Relaxed point defects in RhGaTi6 (P4/mmm)

Each is one defect in a periodic cell, named by the atoms that it adds and removes. Nearby atoms may have rearranged, and its site needn't be the most stable one. Unless it was free, the lattice is the bulk crystal's, which may come from another functional.

One Ga vacancy (Ga9Rh10Ti60, net moment 1.5 μB), relaxed in r2SCAN:
79
Lattice="-9.2463 -3.0821 0 -3.0821 9.2463 0 -15.4105 -18.4926 -13.5511" pbc="T T T"
Rh -18.49 -18.488 -13.548
Rh -21.589 -15.408 -13.515
Rh -18.5 -15.411 -13.497
Rh -21.589 -12.324 -13.512
Rh -18.507 -12.335 -13.499
Ti -16.931 -7.709 -12.103
Ti -23.126 -16.971 -12.042
Ti -16.933 -16.94 -12.049
Ti -23.129 -13.866 -11.956
Ti -23.113 -10.784 -11.966
Ti -20.039 -10.771 -11.988
Ti -16.956 -10.786 -12.021
Ti -20.025 -16.963 -11.922
Ti -20.034 -13.861 -11.857
Ti -16.954 -13.864 -11.943
Ti -18.464 -9.167 -10.281
Ti -18.347 -15.5 -10.157
Ti -12.453 -12.429 -10.227
Ti -15.443 -12.337 -10.206
Ti -18.481 -12.21 -10.151
Ti -21.482 -9.221 -10.175
Ti -15.493 -9.24 -10.216
Ti -18.429 -6.206 -10.231
Ti -15.495 -6.236 -10.224
Ti -21.574 -12.238 -10.146
Ti -10.816 -10.847 -8.552
Ti -13.89 -10.833 -8.469
Ti -13.917 -4.639 -8.499
Ti -16.883 -13.881 -8.424
Ti -17.035 -10.667 -8.353
Ti -13.934 -7.694 -8.429
Ti -16.95 -4.66 -8.401
Ti -19.93 -10.608 -8.349
Ti -17.001 -7.772 -8.325
Ti -19.864 -7.742 -8.325
Ga -9.304 -9.281 -6.902
Ga -12.3 -9.248 -6.894
Ga -12.366 -6.101 -6.823
Ga -15.41 -3.082 -6.776
Ga -12.33 -3.117 -6.833
Ga -15.373 -9.309 -6.728
Ga -15.439 -6.163 -6.658
Ga -18.491 -3.047 -6.718
Ga -18.434 -6.13 -6.649
Ti -7.875 -7.669 -5.227
Ti -10.738 -7.639 -5.226
Ti -7.808 -4.803 -5.202
Ti -10.703 -4.743 -5.198
Ti -13.871 -1.504 -5.15
Ti -13.805 -7.717 -5.122
Ti -13.849 -4.578 -5.082
Ti -16.904 -1.525 -5.052
Ti -10.856 -1.529 -5.127
Ti -7.676 -1.481 -4.999
Ti -9.258 -3.2 -3.4
Ti -6.165 -3.172 -3.405
Ti -9.392 0.089 -3.394
Ti -9.339 3.057 -3.376
Ti -12.246 -6.171 -3.335
Ti -9.275 -6.243 -3.27
Ti -12.296 -3.074 -3.345
Ti -12.391 0.042 -3.32
Ti -15.326 0.072 -3.327
Ti -6.04 0.101 -3.325
Ti -7.704 -1.549 -1.694
Ti -10.785 -1.546 -1.608
Ti -4.61 -1.544 -1.595
Ti -7.714 1.552 -1.629
Ti -10.782 4.607 -1.563
Ti -7.708 4.62 -1.585
Ti -10.783 -4.625 -1.53
Ti -10.806 1.53 -1.502
Ti -4.612 1.56 -1.509
Ti -4.643 4.627 -1.448
Rh -9.232 -3.075 -0.052
Rh -9.239 0.001 -0.054
Rh -6.15 -0.002 -0.036
Rh -9.249 3.077 -0.003
Rh -9.232 6.16 -0.039
